Relaxed crystal structures

CoSnF4 (I4/mcm), relaxed in r2SCAN+U+rVV10:
{"group": "I4/mcm", "cell": {"a": 5.467, "c": 11.084}, "sites": [["Co", "4d", 0, 0.5, 0], ["Sn", "4a", 0, 0, 0.25], ["F", "16l", 0.1959, 0.6959, 0.1168]]}

CoSnF4 (C2/c), relaxed in r2SCAN+U+rVV10:
{"group": "C2/c", "cell": {"a": 12.465, "b": 4.986, "c": 5.371, "beta": 109.57}, "sites": [["Co", "4c", 0.25, 0.25, 0], ["Sn", "4e", 0, 0.2385, 0.25], ["F", "8f", 0.1869, 0.066, 0.6477], ["F", "8f", 0.0929, 0.42, 0.9728]]}

CoSnF4 (Pna21), relaxed in r2SCAN+U+rVV10:
{"group": "Pna2_1", "cell": {"a": 5.472, "b": 4.834, "c": 12.105}, "sites": [["Co", "4a", 0.3864, -0.0034, 0.253], ["Sn", "4a", 0.9574, 0.9857, 0.0062], ["F", "4a", 0.3253, 0.1638, 0.0956], ["F", "4a", 0.1891, 0.6803, 0.1932], ["F", "4a", 0.0794, 0.1785, 0.312], ["F", "4a", 0.3747, 0.8249, 0.4143]]}

CoSnF4 (P21/c), relaxed in r2SCAN+U+rVV10:
{"group": "P2_1/a", "cell": {"a": 13.328, "b": 5.054, "c": 5.287, "beta": 105.81}, "sites": [["Sn", "4e", 0.161, 0.2034, 0.1572], ["Co", "4e", 0.0655, 0.7534, 0.6045], ["F", "4e", 0.0012, 0.0663, 0.7414], ["F", "4e", 0.0806, 0.4127, 0.4004], ["F", "4e", 0.1297, 0.5699, 0.9452], ["F", "4e", 0.2039, 0.9213, 0.6045]]}

CoSnF4 (P21), relaxed in r2SCAN+U+rVV10:
{"group": "P2_1", "cell": {"a": 4.592, "b": 4.826, "c": 46.246, "beta": 88.49}, "sites": [["Sn", "2a", 0.1404, 0.51, 0.031], ["Sn", "2a", 0.6299, 0.0416, 0.0721], ["Sn", "2a", 0.3204, 0.5419, 0.1338], ["Sn", "2a", 0.8121, 0.0029, 0.1763], ["Sn", "2a", 0.2872, 0.4695, 0.2303], ["Sn", "2a", 0.8684, 0.0317, 0.2713], ["Co", "2a", 0.3153, 0.5016, 0.3123], ["Co", "2a", 0.7884, -0.008, 0.3464], ["Co", "2a", 0.2808, 0.4946, 0.3805], ["Co", "2a", 0.7731, -0.0048, 0.4147], ["Co", "2a", 0.2638, 0.4948, 0.4488], ["Co", "2a", 0.7545, -0.0052, 0.4829], ["F", "2a", 0.8088, 0.3226, -0.0011], ["F", "2a", 0.7358, 0.7074, 0.0396], ["F", "2a", 0.2803, 0.2251, 0.1045], ["F", "2a", 0.2293, 0.8467, 0.0632], ["F", "2a", 0.6649, 0.7233, 0.1015], ["F", "2a", 0.2043, 0.218, 0.1677], ["F", "2a", 0.1325, 0.8377, 0.2082], ["F", "2a", 0.7131, 0.3401, 0.1428], ["F", "2a", 0.726, 0.3246, 0.205], ["F", "2a", 0.583, 0.7674, 0.2443], ["F", "2a", 0.4853, 0.2802, 0.2793], ["F", "2a", 0.084, 0.6315, 0.2778], ["F", "2a", 1.0155, 0.1896, 0.3153], ["F", "2a", 0.6169, 0.8157, 0.3091], ["F", "2a", 0.0991, 0.6928, 0.3461], ["F", "2a", 0.5056, 0.3137, 0.3467], ["F", "2a", 0.9861, 0.184, 0.3807], ["F", "2a", 0.58, 0.8037, 0.3804], ["F", "2a", 0.0699, 0.6851, 0.4147], ["F", "2a", 0.4753, 0.304, 0.4147], ["F", "2a", 0.9662, 0.1858, 0.4489], ["F", "2a", 0.5612, 0.8042, 0.4488], ["F", "2a", 0.0522, 0.6858, 0.4829], ["F", "2a", 0.4571, 0.304, 0.4829]]}

CoSnF4 (P21/c), relaxed in r2SCAN+U+rVV10:
{"group": "P2_1/c", "cell": {"a": 38.161, "b": 4.889, "c": 5.44, "beta": 99.66}, "sites": [["Sn", "4e", 0.0499, 0.5046, 0.364], ["Sn", "4e", 0.1495, 0.0043, 0.5915], ["Sn", "4e", 0.249, 0.4938, 0.8273], ["Co", "4e", 0.3281, 0.4933, 0.4607], ["Co", "4e", 0.3965, 0.5013, 0.8781], ["Co", "4e", 0.4655, 0.4996, 0.2926], ["F", "4e", 0.02, 0.8217, 0.1656], ["F", "4e", 0.0799, 0.6793, 0.0628], ["F", "4e", 0.1195, 0.3199, 0.3926], ["F", "4e", 0.1792, 0.1778, 0.2893], ["F", "4e", 0.2202, 0.822, 0.6088], ["F", "4e", 0.2788, 0.6667, 0.478], ["F", "4e", 0.3073, 0.3221, 0.1335], ["F", "4e", 0.3471, 0.6787, 0.7982], ["F", "4e", 0.3771, 0.3175, 0.5453], ["F", "4e", 0.4165, 0.6815, 0.211], ["F", "4e", 0.4456, 0.319, 0.9595], ["F", "4e", 0.4855, 0.682, 0.6251]]}

CoSnF4 (P21/c), relaxed in r2SCAN+U+rVV10:
{"group": "P2_1/c", "cell": {"a": 37.321, "b": 4.937, "c": 5.401, "beta": 94.67}, "sites": [["Sn", "4e", 0.0504, 0.5061, 0.3347], ["Sn", "4e", 0.1485, 0.0062, 0.3895], ["Sn", "4e", 0.2468, 0.496, 0.4705], ["Co", "4e", 0.3267, 0.4933, 0.0585], ["Co", "4e", 0.3957, 0.5013, 0.4372], ["Co", "4e", 0.4653, 0.4996, 0.8123], ["F", "4e", 0.0203, 0.8249, 0.1541], ["F", "4e", 0.0805, 0.6748, 0.0105], ["F", "4e", 0.1183, 0.3264, 0.5335], ["F", "4e", 0.1784, 0.3261, 0.2427], ["F", "4e", 0.2179, 0.827, 0.2745], ["F", "4e", 0.277, 0.6672, 0.1092], ["F", "4e", 0.3057, 0.3216, 0.7434], ["F", "4e", 0.3458, 0.6784, 0.3863], ["F", "4e", 0.3761, 0.3179, 0.1147], ["F", "4e", 0.4157, 0.6805, 0.7601], ["F", "4e", 0.4453, 0.32, 0.4892], ["F", "4e", 0.4852, 0.681, 0.1348]]}

CoSnF4 (P2/c), relaxed in r2SCAN+U+rVV10:
{"group": "P2/c", "cell": {"a": 5.434, "b": 5.609, "c": 5.564, "beta": 97.96}, "sites": [["Co", "2e", 0, 0.167, 0.25], ["Sn", "2f", 0.5, 0.7199, 0.25], ["F", "4g", 0.2137, 0.9292, 0.4918], ["F", "4g", 0.2572, 0.4137, 0.3851]]}

CoSnF4 (P-1), relaxed in r2SCAN+U+rVV10:
{"group": "P-1", "cell": {"a": 5.329, "b": 5.721, "c": 5.663, "alpha": 90.59, "beta": 99.99, "gamma": 92.41}, "sites": [["Co", "2i", -0.0026, 0.1482, 0.2517], ["Sn", "2i", 0.4666, 0.7192, 0.241], ["F", "2i", 0.1446, 0.8555, 0.4305], ["F", "2i", 0.7662, 0.963, -0.0207], ["F", "2i", 0.2605, 0.4109, 0.33], ["F", "2i", 0.7347, 0.3932, 0.1079]]}

CoSnF4 (P21/c), relaxed in r2SCAN+U+rVV10:
{"group": "P2_1/c", "cell": {"a": 12.199, "b": 4.947, "c": 5.4, "beta": 88.91}, "sites": [["Sn", "4e", 0.1525, 0.4955, 0.3052], ["Co", "4e", 0.3958, 0.4924, 0.8324], ["F", "4e", 0.0642, 0.8215, 0.1252], ["F", "4e", 0.2444, 0.6669, 0.9163], ["F", "4e", 0.3322, 0.3229, 0.5303], ["F", "4e", 0.4524, 0.6785, 0.1484]]}

CoSnF4 (P21/c), relaxed in r2SCAN+U+rVV10:
{"group": "P2_1/c", "cell": {"a": 24.909, "b": 4.906, "c": 5.427, "beta": 90.84}, "sites": [["Co", "4e", 0.052, 0.0016, 0.1705], ["Co", "4e", 0.1553, 0.5067, 0.0152], ["Sn", "4e", 0.2746, 0.5056, 0.5627], ["Sn", "4e", 0.4248, -0.0047, 0.6904], ["F", "4e", 0.0222, 0.1796, 0.8572], ["F", "4e", 0.0813, 0.6818, 0.9832], ["F", "4e", 0.1267, 0.1781, 0.1972], ["F", "4e", 0.1866, 0.6776, 0.3206], ["F", "4e", 0.2296, 0.1667, 0.4439], ["F", "4e", 0.3181, 0.1777, 0.7497], ["F", "4e", 0.3801, 0.6777, 0.5249], ["F", "4e", 0.4703, 0.6808, 0.8569]]}
